Relaxed surfaces of Ge4TeSe3 (Pmn21)

Miller indices refer to the conventional cell with roughly a = 11.5 Å, b = 5.9 Å, c = 5.9 Å. A slab's termination, or an adsorbate's site, needn't be the most stable one. Unless it was free, the lattice is the bulk crystal's, which may come from another functional.

A (102) slab (48 Ge, 36 Se and 12 Te atoms), relaxed in r2SCAN+rVV10 with the first 25 atoms held:
96
Lattice="5.8173 0 0 0 23.5908 0 0 0 32.0304" pbc="T T F"
Ge 1.398 19.443 14.006
Ge 4.603 7.693 14.183
Se 1.378 7.733 14.339
Te 4.393 19.521 14.309
Ge 1.676 4.932 14.7
Ge 4.142 16.622 14.727
Se 4.248 4.964 15.023
Se 1.57 16.748 15.026
Ge 4.419 2.11 15.417
Ge 1.214 13.95 15.594
Te 1.425 2.187 15.719
Se 4.439 13.99 15.749
Ge 4.142 11.189 16.11
Ge 1.676 22.879 16.137
Se 1.57 11.221 16.434
Se 4.248 23.005 16.437
Ge 1.398 8.367 16.827
Ge 4.603 20.207 17.004
Te 4.393 8.444 17.13
Se 1.378 20.247 17.16
Ge 4.142 5.545 17.548
Ge 1.676 17.446 17.521
Se 1.57 5.672 17.847
Se 4.248 17.478 17.844
Ge 4.419 14.624 18.238
Se 4.443 0.084 7.402
Ge 1.164 23.546 7.411
Se 1.49 21.072 7.999
Ge 4.098 21.144 8.063
Te 4.318 18.052 8.526
Ge 4.755 6.115 8.778
Se 1.485 6.319 8.805
Ge 1.246 17.934 8.879
Ge 1.841 3.795 9.435
Se 4.43 3.668 9.452
Ge 3.971 15.42 9.517
Se 1.408 15.455 9.467
Ge 4.301 0.572 9.858
Te 1.517 0.802 10.019
Ge 1.028 12.287 10.117
Se 4.267 12.521 10.127
Ge 1.244 21.532 10.53
Se 4.394 21.554 10.594
Se 1.353 9.803 10.845
Ge 3.928 9.901 10.786
Ge 4.12 18.787 11.238
Ge 1.535 6.83 11.268
Se 1.459 18.832 11.307
Te 4.381 6.997 11.366
Se 1.617 4.206 12.029
Ge 1.17 15.98 11.986
Se 4.316 16.009 12.022
Ge 4.313 4.088 12.072
Ge 4.172 13.108 12.586
Te 1.345 13.229 12.68
Se 4.454 1.472 12.893
Ge 1.263 1.317 13.02
Se 4.159 10.407 13.31
Ge 1.501 10.279 13.471
Se 1.549 22.293 13.575
Ge 4.185 22.353 13.878
Te 1.508 14.697 18.366
Se 4.409 2.993 18.531
Ge 1.272 3.034 18.727
Se 4.376 11.959 18.829
Ge 1.84 11.842 19.017
Se 1.508 0.169 19.27
Ge 4.193 0.209 19.367
Se 1.5 9.184 19.86
Te 4.398 21.003 19.891
Ge 4.637 9.114 19.996
Ge 1.521 20.933 20.005
Se 4.366 6.546 20.519
Ge 1.688 6.455 20.566
Ge 4.265 18.064 20.615
Se 1.633 18.201 20.622
Ge 4.317 3.4 21.056
Se 4.531 15.418 21.211
Ge 1.414 15.365 21.323
Te 1.458 3.675 21.427
Ge 1.681 0.702 21.735
Se 4.287 0.926 21.81
Se 1.697 12.713 21.799
Ge 4.313 12.61 21.881
Ge 1.522 9.602 22.413
Ge 4.713 21.34 22.631
Se 1.48 21.539 22.571
Te 4.507 9.834 22.841
Ge 4.11 7.085 23.028
Se 1.613 7.197 23.138
Ge 1.861 18.926 23.068
Se 4.404 18.899 23.22
Ge 4.553 15.743 23.764
Te 1.591 15.957 24.142
Ge 1.912 13.24 24.317
Se 4.468 13.293 24.369

A (312) slab (40 Ge, 30 Se and 10 Te atoms), relaxed in r2SCAN+rVV10 with the first 34 atoms held:
80
Lattice="13.0102 0 0 2.5964 13.8441 0 0 0 26.5104" pbc="T T F"
Se 6.466 9.858 10.946
Ge 1.518 6.196 11.252
Te 7.893 6.077 11.425
Te 9.138 12.984 11.447
Ge 15.397 12.996 11.429
Ge 4.022 9.331 11.632
Ge 2.328 2.297 11.795
Se 10.576 9.192 11.942
Se 9.071 2.211 12.027
Ge 5.076 5.478 12.301
Ge 6.474 12.429 12.26
Se 13.151 12.261 12.506
Se 11.716 5.3 12.562
Ge 6.627 1.764 12.768
Ge 7.53 8.575 12.932
Se 13.182 1.526 13.011
Se 14.274 8.39 13.096
Ge 9.326 4.727 13.401
Te 2.691 4.608 13.575
Te 3.936 11.515 13.597
Ge 10.195 11.528 13.579
Ge 11.83 7.862 13.781
Ge 10.136 0.828 13.945
Se 5.374 7.723 14.092
Se 3.869 0.743 14.177
Ge 14.282 10.96 14.409
Ge 12.884 4.01 14.451
Se 6.514 3.831 14.712
Se 7.949 10.792 14.655
Ge 1.425 0.296 14.918
Ge 2.328 7.106 15.081
Se 7.979 0.057 15.16
Se 9.071 6.921 15.245
Ge 4.124 3.258 15.551
Ge 10.33 2.164 7.506
Ge 12.877 4.943 8.049
Se 8.115 1.284 8.302
Se 9.304 8.289 8.456
Se 11.982 11.278 8.845
Se 10.554 4.325 8.901
Te 11.95 0.529 9.064
Te 13.146 7.465 9.092
Ge 7.043 7.816 9.39
Ge 4.971 0.575 9.584
Ge 9.791 10.51 9.774
Ge 7.788 3.243 9.919
Se 1.267 3.731 9.874
Se 2.703 10.749 9.956
Ge 11.932 13.585 10.02
Ge 10.561 7.094 10.285
Se 5.344 13.736 10.44
Se 3.881 6.727 10.502
Ge 11.942 2.917 10.668
Ge 13.379 10.076 10.677
Se 5.348 2.839 10.763
Ge 5.032 9.881 15.663
Te 10.401 3.219 15.882
Ge 6.656 6.415 15.976
Te 11.818 10.19 15.95
Ge 7.654 13.129 16.111
Se 14.301 13.353 16.172
Se 13.226 6.136 16.262
Ge 7.591 2.663 16.71
Se 2.821 9.256 16.716
Ge 9.12 9.743 16.73
Se 1.278 2.398 16.823
Ge 11.919 12.746 16.99
Se 3.889 5.512 17.244
Ge 9.889 5.651 17.229
Se 5.366 12.573 17.219
Ge 11.896 1.566 17.6
Ge 1.441 4.857 17.98
Te 6.506 8.536 18.087
Te 5.135 1.743 18.2
Se 7.675 4.689 18.321
Se 8.916 11.678 18.298
Ge 3.856 7.937 18.527
Ge 2.537 0.915 18.578
Ge 5.246 4.35 19.105
Ge 6.654 11.19 19.071

A (312) slab (64 Ge, 48 Se and 16 Te atoms), relaxed in r2SCAN+rVV10 with the first 35 atoms held:
128
Lattice="13.0102 0 0 2.5964 13.8441 0 0 0 32.9591" pbc="T T F"
Se 3.869 0.743 14.177
Ge 14.282 10.96 14.409
Ge 12.884 4.01 14.451
Se 6.514 3.831 14.712
Se 7.949 10.792 14.655
Ge 1.425 0.296 14.918
Ge 2.328 7.106 15.081
Se 7.979 0.057 15.16
Se 9.071 6.921 15.245
Ge 4.124 3.258 15.551
Te 10.499 3.139 15.724
Te 11.744 10.046 15.746
Ge 4.993 10.059 15.728
Ge 6.627 6.393 15.931
Ge 7.53 13.203 16.094
Se 13.182 6.254 16.241
Se 14.274 13.118 16.327
Ge 7.681 2.541 16.6
Ge 9.08 9.491 16.559
Se 2.747 9.323 16.805
Se 1.312 2.362 16.861
Ge 11.83 12.671 17.067
Ge 10.136 5.637 17.231
Se 5.374 12.432 17.31
Se 3.869 5.452 17.395
Ge 11.932 1.789 17.7
Te 5.297 1.671 17.874
Te 6.542 8.578 17.896
Ge 12.801 8.59 17.878
Ge 1.425 4.924 18.08
Ge 2.328 11.735 18.244
Se 7.979 4.785 18.391
Se 9.071 11.649 18.476
Ge 2.479 1.072 18.75
Ge 3.878 8.022 18.708
Ge 10.36 2.096 7.498
Ge 12.915 4.85 8.062
Se 8.148 1.233 8.33
Se 9.327 8.289 8.412
Se 10.601 4.257 8.908
Se 11.948 11.255 8.854
Te 13.118 7.401 9.046
Te 12.007 0.502 9.07
Ge 7.027 7.794 9.296
Ge 5.002 0.567 9.627
Ge 9.725 10.495 9.761
Ge 7.781 3.208 9.939
Se 1.337 3.662 9.909
Se 2.629 10.581 9.905
Ge 11.975 13.562 10.044
Ge 10.516 7.074 10.257
Se 3.86 6.755 10.441
Se 5.354 13.723 10.524
Ge 11.969 2.846 10.679
Ge 13.238 10.013 10.701
Se 5.397 2.762 10.867
Se 6.477 9.745 10.883
Ge 1.49 6.085 11.149
Ge 2.477 12.691 11.333
Te 7.828 6.062 11.351
Te 9.238 13.009 11.426
Ge 3.933 9.15 11.602
Ge 2.346 2.206 11.948
Se 10.476 9.191 11.942
Se 9.103 2.277 12.04
Ge 6.485 12.471 12.347
Ge 5.053 5.65 12.363
Se 13.166 12.199 12.475
Se 11.716 5.304 12.572
Ge 6.674 1.666 12.856
Ge 7.588 8.501 12.855
Se 13.167 1.574 13.071
Se 14.264 8.424 13.126
Ge 9.367 4.756 13.4
Te 2.656 4.622 13.615
Te 3.966 11.536 13.594
Ge 10.179 11.501 13.649
Ge 11.873 7.804 13.763
Ge 10.173 0.769 13.997
Se 5.34 7.704 14.097
Se 10.519 7.875 18.945
Se 9.126 1.041 19.103
Ge 6.659 11.143 19.197
Ge 4.937 4.165 19.352
Se 13.157 10.937 19.369
Se 11.61 4.089 19.602
Ge 6.726 0.322 19.886
Te 0.083 0.15 20.024
Te 1.331 7.083 20.046
Ge 7.692 7.189 20.163
Ge 9.176 3.552 20.275
Ge 10.199 10.205 20.37
Se 2.775 3.304 20.532
Se 3.896 10.166 20.537
Ge 11.643 6.52 20.822
Ge 12.955 13.605 20.953
Se 5.356 6.519 21.178
Ge 14.452 9.679 21.219
Se 6.51 13.255 21.194
Ge 12.785 2.765 21.528
Se 8.014 9.468 21.514
Se 6.438 2.368 21.703
Ge 4.132 12.467 21.909
Ge 2.459 5.437 22.139
Te 10.44 12.614 22.328
Ge 4.02 1.912 22.444
Te 9.233 5.837 22.511
Ge 5.094 8.718 22.627
Se 10.677 1.738 22.706
Se 11.761 8.923 22.703
Se 13.219 4.826 23.162
Ge 6.514 5.364 23.194
Se 14.347 11.823 23.214
Ge 7.61 12.097 23.184
Ge 9.35 8.421 23.453
Se 2.774 8.169 23.644
Se 1.304 1.085 23.662
Ge 7.314 1.161 23.688
Ge 11.954 11 24.058
Ge 11.906 0.383 24.413
Te 3.86 4.138 24.535
Te 5.115 11.205 24.667
Se 5.067 0.265 24.778
Se 6.273 7.285 24.772
Ge 1.226 3.459 24.981
Ge 2.519 10.358 25.009
Ge 3.988 6.795 25.533
Ge 5.214 13.799 25.555

A (611) slab (48 Ge, 36 Se and 12 Te atoms), relaxed in r2SCAN+rVV10 with the first 40 atoms held:
96
Lattice="8.2306 0 0 -0.0225 27.2093 0 0 0 24.6329" pbc="T T F"
Ge 1.054 7.174 10.456
Ge 7.035 0.217 10.588
Ge 3.258 0.29 10.554
Ge 7.103 13.894 10.554
Ge 0.73 20.494 10.588
Ge 5.158 20.824 10.555
Ge 4.856 6.935 10.687
Ge 2.907 13.587 10.696
Se 3.266 5.057 11.502
Se 1.189 11.82 11.515
Te 5.207 11.771 11.537
Se 7.37 18.657 11.492
Te 5.238 25.414 11.519
Se 7.218 4.905 11.56
Se 3.091 18.514 11.571
Se 1.07 25.326 11.56
Ge 5.173 3.439 12.185
Ge 2.992 10.159 12.283
Ge 4.849 16.76 12.316
Ge 1.046 17.09 12.284
Ge 2.901 23.692 12.316
Ge 7.355 23.765 12.283
Ge 0.745 3.201 12.416
Ge 7.026 9.852 12.425
Se 7.385 1.323 13.231
Se 5.308 8.085 13.243
Se 3.258 14.923 13.221
Te 1.127 21.68 13.248
Se 3.106 1.17 13.289
Te 1.096 8.037 13.266
Se 7.21 14.78 13.3
Se 5.189 21.591 13.289
Ge 1.039 26.914 13.914
Ge 7.111 6.425 14.012
Ge 0.737 13.025 14.045
Ge 5.165 13.355 14.013
Ge 3.243 20.031 14.011
Ge 7.02 19.957 14.045
Ge 4.841 26.676 14.144
Ge 2.915 6.118 14.154
Ge 1.022 0.335 7.521
Ge 5.206 14.123 7.611
Ge 3.025 20.951 7.57
Te 5.248 19.319 8.018
Te 5.235 6.01 8.101
Se 1.247 19.3 8.169
Se 1.078 5.82 8.278
Se 7.153 12.495 8.269
Se 3.333 12.63 8.252
Se 3.039 25.97 8.26
Se 7.407 26.049 8.251
Ge 3.076 4.344 8.946
Ge 5.169 10.943 8.871
Ge 7.294 4.345 8.957
Ge 3.036 17.745 9.024
Ge 4.843 24.261 9.021
Ge 1.024 24.506 9.054
Ge 7.072 17.455 9.21
Ge 0.784 10.571 9.258
Te 1.137 1.928 9.712
Te 1.075 15.463 9.688
Se 5.186 1.768 9.834
Se 5.288 15.553 9.786
Se 3.215 22.307 9.76
Se 7.203 22.196 9.916
Se 3.037 8.739 9.966
Se 7.355 8.865 9.959
Se 3.22 24.723 14.732
Se 1.174 4.336 14.853
Se 3.062 11.151 14.918
Se 7.356 11.243 14.897
Se 1.073 17.759 14.933
Se 7.144 24.598 14.874
Te 5.192 4.232 14.985
Te 5.204 17.898 15.007
Ge 5.127 23.168 15.448
Ge 2.912 2.599 15.484
Ge 2.973 16.09 15.517
Ge 7.289 16.117 15.514
Ge 1.173 9.587 15.627
Ge 5.177 8.94 15.746
Ge 7.184 2.056 15.764
Ge 0.962 22.554 15.894
Se 5.341 0.481 16.514
Se 7.073 7.307 16.503
Se 3.292 7.389 16.481
Se 2.936 20.821 16.499
Se 7.393 20.822 16.479
Te 1.066 0.27 16.698
Se 5.203 13.947 16.683
Te 1.106 14.073 16.851
Ge 1.087 19.31 17.138
Ge 7.067 25.953 17.105
Ge 3.251 12.287 17.175
Ge 7.099 12.333 17.193
Ge 5.181 5.886 17.264
